Relaxed structures: Fm-3m GeTe(100) on P43212 Y2Ge2O7(001)

5 cells of GeTe(100) on 2 of Y2Ge2O7(001), with [031] along [110]; the film is strained by +2.3% and +2.3% in the plane and +0.0% along its normal. The learned potential PET-MAD placed the film on the substrate, for up to three pairs of terminations. DFT then relaxed up to 6 Å on each side of the interface, with the rest of the substrate held and the rest of the film rigid, and the same atoms of each slab alone.

The interface (64 Ge, 84 O, 40 Te and 24 Y atoms), relaxed in r2SCAN+rVV10:
212
Lattice="6.7994 6.7994 0 -6.7994 6.7994 0 0 0 57.6" pbc="T T F"
O -1.874 4.329 7.132
O -1.874 11.129 7.132
O -3.283 8.401 7.572
O 3.517 8.401 7.572
Y -2.643 6.213 7.836
Y 4.157 6.213 7.836
Ge -2.835 3.221 8.105
Ge -2.835 10.021 8.105
O -3.962 4.617 8.622
O 2.838 4.617 8.622
O -1.921 2.674 9.582
O -1.921 9.473 9.582
O -2.078 6.166 9.913
O 4.721 6.166 9.913
O 0.413 4.547 10.599
O 0.413 11.346 10.599
O -6.232 7.126 10.688
O 0.568 7.126 10.688
Y -4.297 5.666 10.802
Y 2.503 5.666 10.802
Ge -0.658 5.892 10.908
Ge -0.658 12.692 10.908
Ge -2.7 9.151 11.133
Ge 4.099 9.151 11.133
Y 0.832 2.493 11.177
Y 0.832 9.292 11.177
O 2.88 3.585 11.288
O 2.88 10.385 11.288
O -3.842 7.854 11.577
O 2.958 7.854 11.577
O -1.232 2.26 12.063
O -1.232 9.059 12.063
O -1.407 5.604 12.495
O 5.393 5.604 12.495
O -4.415 5.554 13.086
O 2.385 5.554 13.086
O 1.097 2.971 13.412
O 1.097 9.771 13.412
Ge 2.36 4.078 14.011
Y -4.401 7.645 13.95
Y 2.398 7.645 13.95
Ge 2.36 10.877 14.011
O 0.214 0.526 14.095
Ge -1.04 6.121 14.147
Ge 5.76 6.121 14.147
O 0.214 7.326 14.095
O -3.186 9.673 14.064
O 3.614 9.673 14.064
Y -1.001 2.555 14.208
Y -1.001 9.354 14.208
O -2.302 7.228 14.746
O 4.497 7.228 14.746
O -0.973 4.652 15.076
O -0.973 11.451 15.076
O -4.743 4.743 15.627
O 2.056 4.743 15.627
O -4.652 7.772 16.178
O 2.148 7.772 16.178
O -0.428 2.303 16.507
O -0.428 9.102 16.507
Y -2.554 7.801 17.045
Y 4.245 7.801 17.045
Ge 0.678 1.04 17.106
Ge 0.678 7.839 17.106
O -2.873 3.186 17.189
Ge -4.078 4.439 17.242
Ge 2.722 4.439 17.242
O -0.526 6.585 17.158
O 6.273 6.585 17.158
O -2.873 9.985 17.189
Y -0.845 4.401 17.303
Y -0.845 11.201 17.303
O -2.971 5.702 17.841
O 3.828 5.702 17.841
O 1.252 4.372 18.17
O 1.252 11.172 18.17
O 1.344 1.344 18.721
O 1.344 8.143 18.721
O -2.427 8.052 19.272
O 4.372 8.052 19.272
O -1.097 3.828 19.602
O -1.097 10.628 19.602
Y -2.398 5.954 20.14
Y 4.401 5.954 20.14
Ge -2.36 2.722 20.201
Ge -2.36 9.521 20.201
O -3.614 3.926 20.253
O 3.186 3.926 20.253
O -0.214 6.273 20.284
Ge -5.76 7.478 20.337
Ge 1.04 7.478 20.337
O -0.214 13.073 20.284
Y 1.001 4.245 20.398
Y 1.001 11.044 20.398
O -4.493 6.359 20.92
O 2.304 6.356 20.921
O 1.005 2.148 21.269
O 1.015 8.945 21.271
O -2 2.221 21.874
O -1.997 9.017 21.863
O -2.183 5.614 22.254
O 4.613 5.641 22.272
O 0.431 11.24 22.716
O 0.429 4.445 22.756
O -6.264 6.969 23.078
O 0.514 6.98 23.077
Ge -0.71 5.742 23.16
Y -4.217 5.888 23.186
Y 2.563 5.893 23.176
Ge -0.697 12.534 23.156
Y 0.889 9.086 23.529
Ge -2.73 9.304 23.465
Ge 4.063 9.291 23.48
Y 0.89 2.283 23.55
O 2.816 10.518 23.65
O 2.826 3.732 23.664
O -3.811 7.955 23.741
O 2.969 7.946 23.761
O -1.304 9.596 24.448
O -1.354 2.731 24.531
O -1.544 6.096 24.675
O 5.341 6.1 24.713
O 0.604 1.279 25.685
O 0.512 7.981 25.79
Ge 6.483 6.566 26.01
Ge -0.607 6.614 26.106
O 0.327 11.771 26.326
O -0.133 5.004 26.632
Y -0.64 9.756 26.551
Y -0.707 2.836 26.686
O -1.783 7.716 26.929
O 5.469 7.349 27.244
Ge -2.909 7.654 28.475
Ge 5.723 6.76 29.088
Te -2.234 10.295 29.162
Te 0.612 2.134 29.433
Te 3.066 7.59 29.429
Ge -2.327 3.808 29.522
Ge 1.882 5.012 29.545
Te 1.893 11.671 29.468
Te -0.866 6.145 29.648
Ge 0.659 9.266 29.571
Ge 0.473 2.323 32.262
Te -2.231 3.443 32.268
Te 1.873 4.819 32.332
Ge -5.01 5.16 32.32
Ge 3.207 7.742 32.272
Te 0.456 8.931 32.306
Te 5.905 6.196 32.449
Ge -1.02 6.487 32.394
Te -3.623 7.582 32.424
Ge -2.235 10.517 32.488
Te 0.477 2.142 35.397
Ge -2.243 3.501 35.397
Ge 1.836 4.861 35.397
Te -0.883 6.221 35.397
Ge 5.916 6.221 35.397
Ge -3.603 7.581 35.397
Te 3.196 7.581 35.397
Ge 0.477 8.941 35.397
Te -2.243 10.301 35.397
Te 1.836 11.661 35.397
Ge 0.477 2.142 38.369
Te -2.243 3.501 38.369
Te 1.836 4.861 38.369
Ge -0.883 6.221 38.369
Te 5.916 6.221 38.369
Te -3.603 7.581 38.369
Ge 3.196 7.581 38.369
Te 0.477 8.941 38.369
Ge -2.243 10.301 38.369
Ge 1.836 11.661 38.369
Te 0.477 2.142 41.342
Ge -2.243 3.501 41.342
Ge 1.836 4.861 41.342
Te -0.883 6.221 41.342
Ge 5.916 6.221 41.342
Ge -3.603 7.581 41.342
Te 3.196 7.581 41.342
Ge 0.477 8.941 41.342
Te -2.243 10.301 41.342
Te 1.836 11.661 41.342
Ge 0.477 2.142 44.314
Te -2.243 3.501 44.314
Te 1.836 4.861 44.314
Ge -0.883 6.221 44.314
Te 5.916 6.221 44.314
Te -3.603 7.581 44.314
Ge 3.196 7.581 44.314
Te 0.477 8.941 44.314
Ge -2.243 10.301 44.314
Ge 1.836 11.661 44.314
Te 0.327 2.092 47.441
Te -1.033 6.172 47.441
Te 3.046 7.532 47.441
Te -2.393 10.252 47.441
Te 1.686 11.612 47.441
Ge -2.144 3.534 47.548
Ge 1.936 4.894 47.548
Ge 6.016 6.254 47.548
Ge -3.504 7.614 47.548
Ge 0.576 8.974 47.548
Ge 0.625 2.184 50.198
Ge -4.815 4.903 50.198
Ge -0.735 6.263 50.198
Ge 3.345 7.623 50.198
Ge -2.095 10.343 50.198
Te -2.409 3.444 50.356
Te 1.671 4.804 50.356
Te 5.751 6.164 50.356
Te -3.768 7.524 50.356
Te 0.311 8.884 50.356

The strained slab of Fm-3m GeTe(100) alone (40 Ge and 40 Te atoms), relaxed in r2SCAN+rVV10:
80
Lattice="6.7994 6.7994 0 -6.7994 6.7994 0 0 0 34.56" pbc="T T F"
Te 0.48 2.043 6.793
Te -0.881 6.122 6.793
Te 3.199 7.482 6.793
Te -2.241 10.203 6.792
Te 1.839 11.562 6.794
Ge -2.337 3.707 6.979
Ge 1.743 5.067 6.979
Ge 5.822 6.427 6.979
Ge -3.696 7.787 6.979
Ge 0.383 9.146 6.978
Ge 0.401 2.292 9.616
Ge -0.959 6.371 9.616
Ge 3.121 7.732 9.616
Ge -2.319 10.451 9.616
Ge 1.76 11.811 9.617
Te -2.252 3.417 9.741
Te 1.827 4.777 9.741
Te 5.907 6.137 9.741
Te -3.612 7.496 9.741
Te 0.468 8.857 9.74
Te 0.438 2.172 12.824
Ge -2.282 3.532 12.824
Ge 1.798 4.892 12.824
Te -0.922 6.252 12.824
Ge 5.878 6.252 12.824
Ge -3.642 7.612 12.824
Te 3.158 7.612 12.824
Ge 0.438 8.972 12.824
Te -2.282 10.332 12.824
Te 1.798 11.691 12.824
Ge 0.438 2.172 15.796
Te -2.282 3.532 15.796
Te 1.798 4.892 15.796
Ge -0.922 6.252 15.796
Te 5.878 6.252 15.796
Te -3.642 7.612 15.796
Ge 3.158 7.612 15.796
Te 0.438 8.972 15.796
Ge -2.282 10.332 15.796
Ge 1.798 11.691 15.796
Te 0.438 2.172 18.768
Ge -2.282 3.532 18.768
Ge 1.798 4.892 18.768
Te -0.922 6.252 18.768
Ge 5.878 6.252 18.768
Ge -3.642 7.612 18.768
Te 3.158 7.612 18.768
Ge 0.438 8.972 18.768
Te -2.282 10.332 18.768
Te 1.798 11.691 18.768
Ge 0.438 2.172 21.74
Te -2.282 3.532 21.74
Te 1.798 4.892 21.74
Ge -0.922 6.252 21.74
Te 5.878 6.252 21.74
Te -3.642 7.612 21.74
Ge 3.158 7.612 21.74
Te 0.438 8.972 21.74
Ge -2.282 10.332 21.74
Ge 1.798 11.691 21.74
Te 0.288 2.123 24.867
Te -1.072 6.203 24.867
Te 3.008 7.563 24.867
Te -2.432 10.282 24.867
Te 1.648 11.642 24.867
Ge -2.182 3.565 24.975
Ge 1.897 4.925 24.975
Ge 5.977 6.285 24.975
Ge -3.542 7.645 24.975
Ge 0.538 9.005 24.975
Ge 0.586 2.214 27.625
Ge -4.853 4.934 27.625
Ge -0.774 6.294 27.625
Ge 3.306 7.654 27.625
Ge -2.133 10.373 27.625
Te -2.447 3.475 27.783
Te 1.633 4.835 27.783
Te 5.712 6.195 27.783
Te -3.807 7.555 27.783
Te 0.273 8.915 27.783
